Relaxed structures from a DFT study of these cases:
- an O vacancy with added NH near the interface of amorphous Al2O3 on amorphous InGaZnO4
- an O vacancy near the interface of amorphous Al2O3 on amorphous InGaZnO4

They can include metastable forms and reference structures, such as a clean host or a free molecule. Learned potentials proposed many of the starting structures, and made any amorphous part.

A periodic cell (Al52Ga20HIn20NO157Zn20, charge +2), relaxed in HSE06:
271
Lattice="11 0 0 0 11 0 0 0 25.6374" pbc="T T T"
N 5.392 6.929 0.013
O 0.215 9.904 0.237
Ga 8.301 3.707 0.255
O 7.523 9.394 0.352
In 2.505 3.838 0.47
Zn 6.846 0.21 0.574
Zn 3.588 0.463 0.66
Ga 5.53 5.122 0.982
O 8.92 5.321 0.978
In 3.41 7.404 0.987
O 5.821 3.172 1.135
In 10.894 6.075 1.089
O 1.308 7.678 1.058
In 9.398 9.041 1.142
O 3.69 5.3 1.348
O 3.078 2.137 1.607
O 9.043 2.659 1.579
Zn 10.948 2.839 1.626
O 3.353 9.678 1.564
O 0.41 0.935 1.708
Zn 1.477 9.646 1.781
O 5.623 0.3 2.114
O 0.848 4.436 2.181
Ga 5.807 2.055 2.546
O 9.722 7.447 2.542
O 6.297 5.636 2.636
O 8.899 10.477 2.648
Zn 8.299 5.808 2.808
H 5.306 7.038 2.8
O 4.528 7.646 2.889
Ga 10.478 0.274 3.128
In 4.455 9.896 3.343
Ga 2.946 1.961 3.411
Zn 8.835 2.879 3.489
O 0.51 9.68 3.491
O 1.324 6.708 3.643
O 7.164 1.965 3.793
O 4.669 2.668 3.879
Ga 1.464 4.84 3.899
Ga 10.927 7.873 3.896
Zn 5.178 4.77 3.995
O 3.025 0.276 4.087
O 9.127 4.626 4.17
O 1.746 2.947 4.332
Zn 3.165 7.03 4.271
In 7.767 0.03 4.433
O 10.075 1.503 4.421
O 6.203 9.643 4.403
O 3.328 5.116 4.537
Zn 1.778 10.05 4.982
O 3.234 8.755 5.075
O 8.003 7.019 5.276
Ga 5.775 2.383 5.487
O 6.23 4.2 5.549
Zn 0.155 2.773 5.598
In 6.311 8.037 5.572
O 10.874 8.001 5.698
O 0.874 4.786 5.768
O 9.013 10.137 5.861
In 8.296 5.036 5.976
O 6.813 1.011 6.12
In 2.825 3.882 6.251
O 4.937 6.766 6.303
O 4.195 2.202 6.548
Zn 0.42 6.386 6.682
O 1.05 10.617 6.733
In 9.054 8.216 6.765
In 10.003 0.448 7.11
Zn 2.812 0.822 7.069
O 1.512 2.437 7.144
O 9.769 2.541 7.116
In 3.701 8.217 7.077
O 4.231 10.285 7.348
O 9.582 6.197 7.42
Zn 5.635 5.249 7.451
O 6.991 8.729 7.571
O 1.777 7.559 7.684
O 7.483 4.452 7.812
In 6.434 10.853 7.77
O 3.942 4.393 7.936
Ga 0.918 9.201 7.921
O 8.416 0.354 8.513
In 8.066 2.559 8.542
Ga 4.375 2.666 8.538
O 10.197 8.915 8.512
O 6.054 1.891 8.693
In 0.272 3.046 8.752
Zn 8.644 5.511 9.032
O 3.355 1.09 9.097
O 4.202 8.284 9.143
O 10.932 0.967 9.247
O 5.879 6.064 9.298
Ga 3.933 10.175 9.258
O 1.99 9.697 9.379
O 9.49 3.809 9.646
In 6.304 8.1 9.579
Zn 2.215 7.599 9.728
O 5.771 10.326 9.808
Zn 1.639 0.511 10.005
O 1.621 3.908 10.025
Ga 9.969 7.959 10.141
O 8.287 7.124 10.157
O 4.467 3.412 10.365
Ga 4.676 5.266 10.413
In 9.386 0.243 10.496
O 0.441 6.951 10.463
Zn 6.062 1.312 10.586
O 7.961 1.771 10.68
O 3.178 6.373 10.832
Ga 2.822 3.025 11.184
O 9.733 9.381 11.318
O 2.097 1.408 11.602
In 9.153 3.087 11.722
In 1.183 5.339 11.656
O 3.408 9.346 11.832
Zn 7.469 6.39 11.984
Ga 4.233 7.496 12.014
O 5.909 8.436 12.023
O 5.407 5.903 12.057
O 5.228 1.189 12.273
O 10.953 3.702 12.32
O 10.104 1.029 12.412
Zn 5.015 10.296 12.444
O 8.102 4.676 12.462
O 2.798 4.197 12.566
Ga 0.881 1.25 12.949
Ga 9.796 8.945 13.132
O 8.303 7.791 13.252
Ga 2.278 9.111 13.303
O 0.531 8.29 13.436
Zn 4.331 4.844 13.46
O 3.226 7.367 13.52
Ga 5.974 2.012 13.697
O 0.572 5.634 13.676
O 7.839 2.206 13.76
Ga 6.69 8.453 13.827
O 1.508 10.76 13.835
O 5.883 3.812 14.013
Al 0.036 4.018 14.118
Al 7.726 4.11 14.089
O 6.26 10.207 14.104
O 0.759 2.386 14.346
O 9.503 10.015 14.595
Al 0.625 7.01 14.678
In 9.296 1.114 14.826
O 9.395 3.857 14.877
O 7.426 5.614 15.071
O 3.086 9.259 15.09
O 5.703 7.625 15.247
O 4.099 5.705 15.334
Al 3.612 7.528 15.327
O 5.327 1.468 15.38
O 10.179 7.287 15.632
Al 1.906 10.468 15.58
Al 6.177 10.951 15.702
O 3.036 3.395 15.77
Al 5.788 5.73 15.848
O 1.954 6.791 15.77
O 0.658 4.259 16.009
Al 1.361 2.516 16.062
Al 2.431 5.05 16.059
Al 8.619 6.528 16.058
Al 9.801 9.026 16.093
O 7.817 0.346 16.24
O 2.208 1.004 16.282
O 8.143 8.286 16.335
O 0.46 9.697 16.336
Al 4.571 2.785 16.383
O 10.475 1.895 16.506
Al 9.769 3.597 16.686
O 5.706 4.132 16.776
O 5.511 9.773 16.811
Al 6.478 8.235 16.938
O 8.914 5.184 17.211
O 8.04 2.859 17.255
O 3.932 7.682 17.282
O 6.628 6.407 17.383
Al 7.242 4.378 17.62
O 2.711 10.197 17.708
Al 7.876 1.202 17.783
O 2.488 5.208 17.831
Al 4.155 9.327 17.833
O 4.254 1.962 17.898
O 1.511 2.591 18.034
Al 0.975 9.607 18.039
Al 2.607 1.071 18.111
Al 2.686 6.882 18.295
O 10.315 3.547 18.492
O 1.342 7.975 18.544
O 10.147 9.117 18.473
O 6.451 0.588 18.637
Al 10.863 1.81 18.63
Al 1.152 4.309 18.658
O 6.697 8.511 18.715
O 0.831 0.207 18.821
O 9.295 0.856 18.759
O 0.126 5.763 18.929
Al 7.19 6.81 19.149
Al 9.445 5.079 19.191
Al 10.674 7.466 19.247
O 7.433 4.784 19.336
O 8.929 6.863 19.303
Al 5.074 1.563 19.437
O 4.521 9.384 19.622
Al 9.475 10.323 19.605
Al 6.355 10.007 19.758
O 3.299 0.932 19.863
O 3.439 6.752 19.9
O 1.927 4.233 20.339
O 0.449 1.925 20.428
O 5.907 2.874 20.435
O 5.935 6.43 20.368
O 7.978 10.186 20.446
Al 0.963 0.199 20.695
Al 4.819 7.803 20.683
Al 6.142 4.675 20.777
O 5.543 0.407 20.857
O 9.725 4.729 20.919
O 2.082 9.744 20.872
Al 3.735 10.534 20.893
O 0.051 7.511 20.982
O 10.43 10.369 21.043
Al 2.932 5.522 21.057
O 6.162 8.838 21.432
Al 1.302 3.001 21.46
Al 6.582 1.718 21.747
O 4.372 4.707 21.771
Al 0.007 5.796 21.764
Al 1.606 8.163 21.76
O 3.642 8.075 22.036
O 1.756 6.292 22.116
Al 7.583 9.649 22.07
O 8.227 2.39 22.196
O 7.152 4.897 22.303
Al 8.857 4.206 22.372
O 0.981 0.465 22.507
O 2.678 2.447 22.506
O 0.407 3.972 22.594
O 3.831 10.899 22.707
Al 10.572 10.257 22.832
O 7.038 0.161 22.941
Al 4.116 3.369 22.912
O 9.019 9.102 22.951
O 5.561 2.353 23.077
O 9.76 5.943 23.064
O 0.682 8.848 23.245
Al 2.445 0.828 23.294
Al 5.364 10.939 23.604
Al 9.29 7.492 23.701
Al 4.1 8.099 23.685
Al 8.651 1.68 23.795
Al 6.642 5.726 23.767
O 9.974 0.527 24.134
O 7.576 7.189 24.097
O 9.297 3.511 24.161
O 5.055 6.577 24.186
O 5.413 9.226 24.157
Al 0.08 3.894 24.286
O 4.073 3.521 24.671
O 2.738 8.151 24.719
O 2.135 0.489 24.953
Al 5.714 2.627 24.974
O 6.683 4.476 25.009
Al 0.946 8.416 24.985
O 5.158 0.823 25.122
O 7.486 1.899 25.134
Al 6.577 8.268 25.089
O 0.974 5.093 25.187
O 10.194 7.679 25.212
O 0.579 2.548 25.315
Al 0.424 0.719 25.476

A periodic cell (Al52Ga20HIn20NO157Zn20, charge +1, net moment 1 μB), relaxed in HSE06:
271
Lattice="11 0 0 0 11 0 0 0 25.6374" pbc="T T T"
O 7.603 9.485 0.167
O 0.212 9.924 0.198
Ga 8.333 3.696 0.283
In 2.584 3.956 0.478
Zn 6.839 0.21 0.576
Zn 3.615 0.532 0.678
N 6.068 7.139 0.803
Ga 5.725 5.187 1.126
O 8.933 5.298 1.058
In 10.891 6.095 1.097
In 3.308 7.503 1.148
O 1.246 7.733 1.118
In 9.392 9.053 1.091
O 5.853 3.221 1.199
O 3.87 5.474 1.194
O 3.069 2.229 1.614
O 9.112 2.653 1.605
Zn 0.021 2.845 1.641
O 3.304 9.731 1.551
O 0.428 0.902 1.729
H 5.785 7.555 1.695
Zn 1.431 9.821 1.79
O 5.562 0.303 2.092
O 0.925 4.469 2.162
O 9.679 7.465 2.534
Ga 5.811 2.039 2.567
O 8.857 10.467 2.607
O 6.4 5.538 2.941
Zn 8.46 5.737 2.942
O 4.413 7.693 2.999
Ga 10.414 0.274 3.137
Ga 2.892 1.993 3.414
In 4.37 9.885 3.388
Zn 8.832 2.785 3.521
O 0.46 9.695 3.501
O 1.218 6.709 3.675
O 7.173 1.868 3.78
O 4.644 2.621 3.897
Ga 1.393 4.848 3.943
Ga 10.848 7.916 3.914
O 2.948 0.296 4.049
Zn 5.075 4.63 4.09
O 1.686 2.967 4.339
O 9.255 4.494 4.256
Zn 3.029 7.076 4.312
O 6.186 9.405 4.256
In 6.108 7.351 4.385
In 7.625 10.873 4.396
O 10.096 1.467 4.464
O 3.261 5.134 4.551
Zn 1.706 10.1 5
O 7.952 6.91 5.128
O 3.136 8.807 5.116
Ga 5.705 2.304 5.545
Zn 0.098 2.808 5.617
O 6.227 4.09 5.585
O 10.721 8.033 5.708
O 0.839 4.827 5.819
O 8.922 10.125 5.832
O 6.632 0.835 6.05
In 8.287 4.981 5.989
O 5.08 6.777 6.123
In 2.761 3.94 6.316
O 4.106 2.229 6.557
Zn 0.349 6.462 6.686
In 8.799 8.198 6.708
O 0.997 10.652 6.743
In 3.953 8.261 6.979
In 9.945 0.423 7.058
Zn 2.746 0.842 7.113
O 9.72 2.527 7.113
O 1.459 2.471 7.156
Zn 5.64 5.325 7.414
O 9.489 6.221 7.389
O 4.229 10.333 7.367
O 1.858 7.578 7.582
O 7.458 4.448 7.827
O 7.058 8.766 7.83
In 6.424 10.793 7.809
O 3.959 4.436 7.942
Ga 0.924 9.166 7.866
O 8.401 0.384 8.505
Ga 4.359 2.682 8.521
O 10.202 8.892 8.461
O 6.039 1.896 8.644
In 8.048 2.565 8.557
In 0.242 3.035 8.773
Zn 8.605 5.523 9.03
O 3.306 1.135 9.095
O 4.234 8.277 9.089
O 10.906 0.984 9.289
O 5.896 6.058 9.302
O 1.986 9.695 9.348
Ga 3.893 10.167 9.254
Zn 2.268 7.531 9.587
O 9.473 3.816 9.652
In 6.322 8.09 9.656
O 5.663 10.402 9.912
Zn 1.612 0.489 10.007
O 1.628 3.901 10.015
Ga 9.997 7.956 10.081
O 8.334 7.083 10.214
O 4.479 3.399 10.361
Ga 4.693 5.256 10.405
O 0.475 6.94 10.399
In 9.358 0.239 10.489
Zn 6.005 1.374 10.568
O 7.933 1.768 10.696
O 3.193 6.372 10.801
Ga 2.824 3.007 11.171
O 9.746 9.376 11.287
O 2.085 1.397 11.603
In 1.193 5.342 11.621
In 9.147 3.081 11.72
O 3.412 9.339 11.826
Zn 7.506 6.378 11.986
Ga 4.221 7.494 11.995
O 5.919 8.43 11.987
O 5.41 5.905 12.057
O 5.201 1.224 12.281
O 10.95 3.704 12.305
Zn 5.052 10.314 12.318
O 10.087 1.03 12.452
O 2.809 4.199 12.541
O 8.091 4.656 12.473
Ga 0.88 1.248 12.956
Ga 9.804 8.937 13.094
O 8.302 7.795 13.251
Ga 2.294 9.123 13.301
O 0.542 8.292 13.419
Zn 4.332 4.851 13.453
O 3.241 7.369 13.519
Ga 5.958 2.021 13.705
O 0.593 5.631 13.652
O 7.823 2.209 13.78
Ga 6.684 8.461 13.807
O 1.505 10.76 13.85
O 5.875 3.82 14.039
Al 0.049 4.021 14.1
Al 7.725 4.101 14.102
O 6.262 10.213 14.078
O 0.801 2.409 14.336
O 9.512 10.008 14.559
Al 0.643 7.006 14.652
In 9.298 1.108 14.801
O 9.409 3.861 14.868
O 7.436 5.612 15.078
O 3.082 9.256 15.096
O 5.721 7.631 15.244
O 4.11 5.712 15.341
Al 3.619 7.53 15.327
O 5.332 1.468 15.392
O 10.189 7.279 15.597
Al 1.907 10.465 15.595
Al 6.184 10.946 15.684
O 3.049 3.402 15.782
O 1.96 6.791 15.759
Al 5.8 5.735 15.853
O 0.669 4.266 16.012
Al 9.814 9.018 16.034
Al 1.373 2.522 16.06
Al 2.441 5.057 16.066
Al 8.633 6.526 16.055
O 7.827 0.339 16.229
O 2.212 1.006 16.289
O 8.172 8.287 16.345
Al 4.585 2.79 16.393
O 0.45 9.699 16.354
O 10.483 1.897 16.485
Al 9.781 3.598 16.678
O 5.717 4.141 16.792
O 5.522 9.773 16.807
Al 6.502 8.245 16.943
O 8.925 5.186 17.211
O 8.05 2.857 17.25
O 3.943 7.686 17.286
O 6.642 6.421 17.387
Al 7.257 4.378 17.628
O 2.719 10.194 17.709
Al 7.889 1.195 17.774
O 2.5 5.22 17.838
Al 4.17 9.331 17.842
O 4.265 1.966 17.906
O 1.519 2.601 18.034
Al 2.615 1.073 18.12
Al 0.975 9.609 18.061
Al 2.708 6.89 18.312
O 10.32 3.549 18.489
O 1.36 7.974 18.548
O 10.182 9.123 18.546
O 6.467 0.586 18.635
Al 10.876 1.817 18.636
Al 1.155 4.319 18.654
O 6.725 8.527 18.72
O 0.851 0.225 18.823
O 9.309 0.856 18.757
O 0.129 5.77 18.923
Al 9.455 5.084 19.204
Al 7.201 6.821 19.16
O 7.449 4.791 19.34
O 8.941 6.866 19.325
Al 10.691 7.471 19.272
Al 5.094 1.565 19.444
O 4.539 9.386 19.633
Al 9.485 10.337 19.633
Al 6.368 10.017 19.771
O 3.315 0.935 19.869
O 3.453 6.767 19.922
O 1.917 4.248 20.338
O 0.461 1.939 20.433
O 5.94 2.869 20.434
O 5.949 6.442 20.376
O 7.987 10.203 20.47
Al 0.979 0.217 20.704
Al 4.83 7.811 20.73
Al 6.151 4.676 20.79
O 5.558 0.413 20.86
O 9.757 4.723 20.928
O 2.083 9.768 20.86
Al 3.748 10.535 20.91
O 0.092 7.506 21
Al 2.948 5.516 21.052
O 10.443 10.402 21.067
Al 1.319 3.008 21.466
O 6.174 8.848 21.464
O 4.382 4.676 21.714
Al 6.587 1.724 21.774
Al 0.05 5.789 21.778
Al 1.651 8.178 21.768
O 3.615 8.162 22.046
O 1.799 6.29 22.134
Al 7.6 9.661 22.093
O 8.247 2.382 22.212
O 7.175 4.888 22.306
Al 8.869 4.221 22.38
O 1.008 0.485 22.52
O 2.702 2.467 22.506
O 0.442 3.978 22.612
O 3.853 10.938 22.717
Al 10.602 10.267 22.848
Al 4.138 3.395 22.916
O 9.053 9.103 22.947
O 7.011 0.15 22.973
O 5.609 2.435 23.093
O 9.8 5.94 23.067
Al 2.47 0.858 23.309
O 0.74 8.866 23.263
Al 6.6 5.749 23.745
Al 9.314 7.486 23.694
Al 4.116 7.972 23.695
Al 5.353 10.892 23.658
Al 8.673 1.713 23.817
O 5.121 6.596 23.95
O 9.987 0.549 24.131
O 7.626 7.165 24.107
O 9.316 3.536 24.174
Al 0.104 3.907 24.301
O 5.343 9.205 24.258
O 4.075 3.518 24.678
O 2.776 8.063 24.802
O 2.153 0.522 24.97
Al 5.735 2.687 24.99
Al 6.608 8.255 25.037
Al 0.971 8.42 25.006
O 5.178 0.87 25.124
O 6.698 4.543 25.074
O 7.506 1.953 25.159
O 0.999 5.114 25.2
O 10.225 7.666 25.203
O 0.566 2.557 25.329
Al 0.427 0.741 25.462

A periodic cell (Al52Ga20HIn20NO157Zn20, charge +1, net moment 1 μB), relaxed in HSE06:
271
Lattice="11 0 0 0 11 0 0 0 25.6374" pbc="T T T"
O 0.269 9.913 0.248
Ga 8.222 3.812 0.298
Ga 5.151 5.002 0.277
O 7.54 9.377 0.31
In 2.351 3.827 0.532
N 5.598 6.934 0.544
Zn 6.849 0.164 0.609
Zn 3.619 0.48 0.694
O 8.925 5.388 1.018
O 5.885 3.233 1.057
In 10.923 6.14 1.123
In 3.529 7.483 1.125
O 1.361 7.7 1.118
In 9.412 9.085 1.112
O 3.609 5.296 1.269
O 3.062 2.169 1.61
O 8.93 2.734 1.606
O 3.326 9.722 1.576
O 0.331 0.983 1.705
Zn 10.824 2.871 1.653
Zn 1.46 9.621 1.835
O 5.542 0.358 2.072
O 0.79 4.449 2.201
H 6.076 6.269 2.27
Ga 5.774 2.117 2.487
O 9.699 7.519 2.561
O 8.84 10.502 2.624
Zn 8.5 5.835 2.89
Ga 10.41 0.302 3.128
O 6.448 5.857 3.073
O 4.443 7.734 3.114
Ga 2.901 2.018 3.419
In 4.381 9.926 3.398
Zn 8.757 2.869 3.544
O 0.455 9.729 3.515
O 1.163 6.726 3.692
O 7.089 1.945 3.782
O 4.632 2.734 3.827
Zn 5.017 4.748 4.023
Ga 1.354 4.867 3.954
Ga 10.827 7.954 3.981
O 2.975 0.338 4.095
O 9.19 4.591 4.231
O 1.692 2.99 4.344
Zn 2.981 7.133 4.295
O 10.048 1.548 4.401
O 6.161 9.585 4.388
In 6.114 7.541 4.537
In 7.67 10.988 4.457
O 3.219 5.192 4.561
Zn 1.704 10.153 5.012
O 7.973 7.054 5.211
O 3.089 8.833 5.168
Ga 5.756 2.402 5.472
O 6.22 4.211 5.49
Zn 0.102 2.787 5.62
O 0.806 4.826 5.827
O 10.76 8.083 5.774
O 8.969 10.186 5.864
In 8.258 5.092 5.978
O 6.747 1.008 6.122
O 5.082 6.831 6.194
In 2.765 3.957 6.296
O 4.154 2.27 6.51
Zn 0.345 6.459 6.712
In 8.822 8.268 6.773
O 1.014 10.68 6.765
In 3.91 8.285 7.014
Zn 2.792 0.871 7.081
O 1.482 2.479 7.148
O 9.746 2.525 7.129
In 9.975 0.423 7.169
Zn 5.629 5.362 7.428
O 9.49 6.256 7.417
O 4.258 10.367 7.374
O 1.852 7.568 7.619
O 7.441 4.463 7.791
Ga 0.931 9.165 7.846
In 6.415 10.85 7.807
O 3.954 4.455 7.933
O 7.063 8.829 7.861
In 8.041 2.581 8.53
Ga 4.364 2.709 8.503
O 10.212 8.937 8.482
O 8.386 0.399 8.553
O 6.035 1.924 8.669
In 0.244 3.061 8.758
Zn 8.578 5.538 9.026
O 3.303 1.17 9.076
O 4.233 8.311 9.112
O 10.887 1.006 9.3
O 5.905 6.077 9.319
O 1.993 9.716 9.334
Ga 3.898 10.205 9.261
O 9.46 3.837 9.631
Zn 2.264 7.576 9.625
In 6.317 8.12 9.667
Zn 1.605 0.508 9.978
O 1.625 3.913 10.007
O 5.644 10.444 9.953
Ga 9.995 7.973 10.092
O 8.333 7.101 10.214
O 4.477 3.414 10.354
Ga 4.694 5.268 10.411
O 0.476 6.967 10.421
In 9.339 0.263 10.528
Zn 5.995 1.431 10.589
O 7.926 1.801 10.713
O 3.193 6.381 10.804
Ga 2.82 3.007 11.158
O 9.744 9.391 11.296
O 2.078 1.396 11.586
In 1.205 5.355 11.62
In 9.154 3.119 11.694
O 3.408 9.331 11.834
Zn 7.497 6.383 11.98
Ga 4.221 7.497 12.003
O 5.921 8.431 11.977
O 5.407 5.909 12.065
O 5.176 1.239 12.293
O 10.955 3.718 12.289
Zn 5.06 10.323 12.274
O 10.087 1.044 12.477
O 2.812 4.197 12.529
O 8.081 4.662 12.469
Ga 0.892 1.24 12.955
Ga 9.806 8.921 13.092
O 8.299 7.787 13.248
Ga 2.294 9.114 13.307
Zn 4.327 4.846 13.449
O 0.543 8.28 13.425
O 3.237 7.356 13.524
Ga 5.943 2.022 13.717
O 0.616 5.621 13.659
O 7.804 2.204 13.788
Ga 6.682 8.46 13.799
O 1.502 10.75 13.853
O 5.869 3.824 14.046
Al 0.061 4.011 14.087
Al 7.727 4.087 14.094
O 6.26 10.21 14.068
O 0.849 2.422 14.315
O 9.509 9.998 14.548
Al 0.649 6.995 14.659
In 9.288 1.099 14.781
O 9.421 3.845 14.847
O 7.444 5.59 15.077
O 3.071 9.237 15.104
O 5.721 7.614 15.23
O 4.106 5.696 15.342
Al 3.618 7.512 15.328
O 5.331 1.455 15.402
O 10.188 7.267 15.592
Al 1.898 10.449 15.6
Al 6.185 10.932 15.679
O 3.052 3.383 15.791
Al 5.801 5.707 15.837
O 1.959 6.774 15.774
O 0.666 4.247 16.017
Al 9.806 9.009 16.016
Al 1.375 2.502 16.052
Al 2.439 5.035 16.068
Al 8.634 6.512 16.054
O 7.832 0.313 16.221
O 2.215 0.987 16.291
O 8.171 8.276 16.334
Al 4.582 2.77 16.404
O 0.437 9.687 16.358
O 10.492 1.876 16.452
Al 9.802 3.579 16.658
O 5.718 4.119 16.791
O 5.518 9.755 16.795
Al 6.5 8.226 16.925
O 8.065 2.83 17.222
O 8.941 5.165 17.197
O 3.946 7.665 17.278
O 6.655 6.402 17.365
Al 7.276 4.35 17.595
O 2.712 10.172 17.711
Al 7.9 1.172 17.764
O 2.5 5.19 17.84
Al 4.165 9.311 17.828
O 4.264 1.937 17.915
O 1.517 2.575 18.036
Al 2.611 1.05 18.123
Al 0.965 9.588 18.064
Al 2.698 6.868 18.291
O 10.323 3.524 18.482
O 1.352 7.95 18.536
O 6.479 0.556 18.627
O 10.186 9.106 18.573
Al 10.882 1.799 18.654
Al 1.159 4.29 18.662
O 6.731 8.504 18.702
O 0.851 0.204 18.829
O 9.315 0.841 18.761
O 0.138 5.745 18.934
Al 7.207 6.798 19.134
Al 9.461 5.058 19.19
O 7.46 4.75 19.306
O 8.945 6.838 19.315
Al 10.694 7.45 19.277
Al 5.103 1.526 19.44
O 4.538 9.35 19.617
Al 9.491 10.325 19.65
Al 6.376 9.979 19.761
O 3.299 0.909 19.88
O 3.441 6.74 19.899
O 1.92 4.205 20.347
O 5.94 6.396 20.325
O 0.471 1.919 20.444
O 5.962 2.812 20.43
O 7.99 10.174 20.477
Al 0.999 0.193 20.705
Al 6.164 4.626 20.722
Al 4.828 7.768 20.692
O 5.544 0.362 20.839
O 9.763 4.702 20.918
O 2.089 9.725 20.862
Al 3.75 10.498 20.898
Al 2.946 5.488 21.03
O 0.094 7.487 21.008
O 10.452 10.396 21.082
O 6.188 8.78 21.432
Al 1.327 2.978 21.496
O 4.394 4.645 21.666
Al 6.58 1.646 21.785
Al 0.036 5.775 21.779
Al 1.661 8.146 21.779
O 3.639 8.085 22.037
O 1.796 6.247 22.129
Al 7.598 9.6 22.094
O 8.251 2.315 22.232
O 7.222 4.865 22.195
Al 8.879 4.138 22.342
O 1.039 0.478 22.513
O 2.718 2.489 22.585
O 0.398 3.937 22.614
O 3.85 10.878 22.709
O 6.958 0.069 22.945
Al 4.168 3.431 22.927
Al 10.627 10.252 22.858
O 9.064 9.088 22.966
O 5.589 2.404 23.077
O 9.805 5.931 23.087
Al 2.498 0.838 23.313
O 0.759 8.854 23.274
Al 6.673 5.739 23.61
Al 9.319 7.477 23.73
Al 4.134 7.84 23.682
Al 5.338 10.739 23.652
Al 8.726 1.708 23.855
O 5.056 6.345 23.875
O 7.603 7.16 24.105
O 10.034 0.534 24.16
O 9.281 3.514 24.185
O 5.379 9.054 24.223
Al 0.042 3.942 24.3
O 4.173 3.659 24.724
O 6.742 4.45 24.849
O 2.801 8.012 24.765
Al 5.807 2.519 24.917
O 2.162 0.553 24.977
Al 1.03 8.396 25.014
O 5.149 0.777 25.078
O 7.509 1.81 25.137
O 0.93 5.137 25.195
O 10.245 7.69 25.23
Al 6.576 8.143 25.178
O 0.566 2.598 25.348
Al 0.452 0.74 25.501
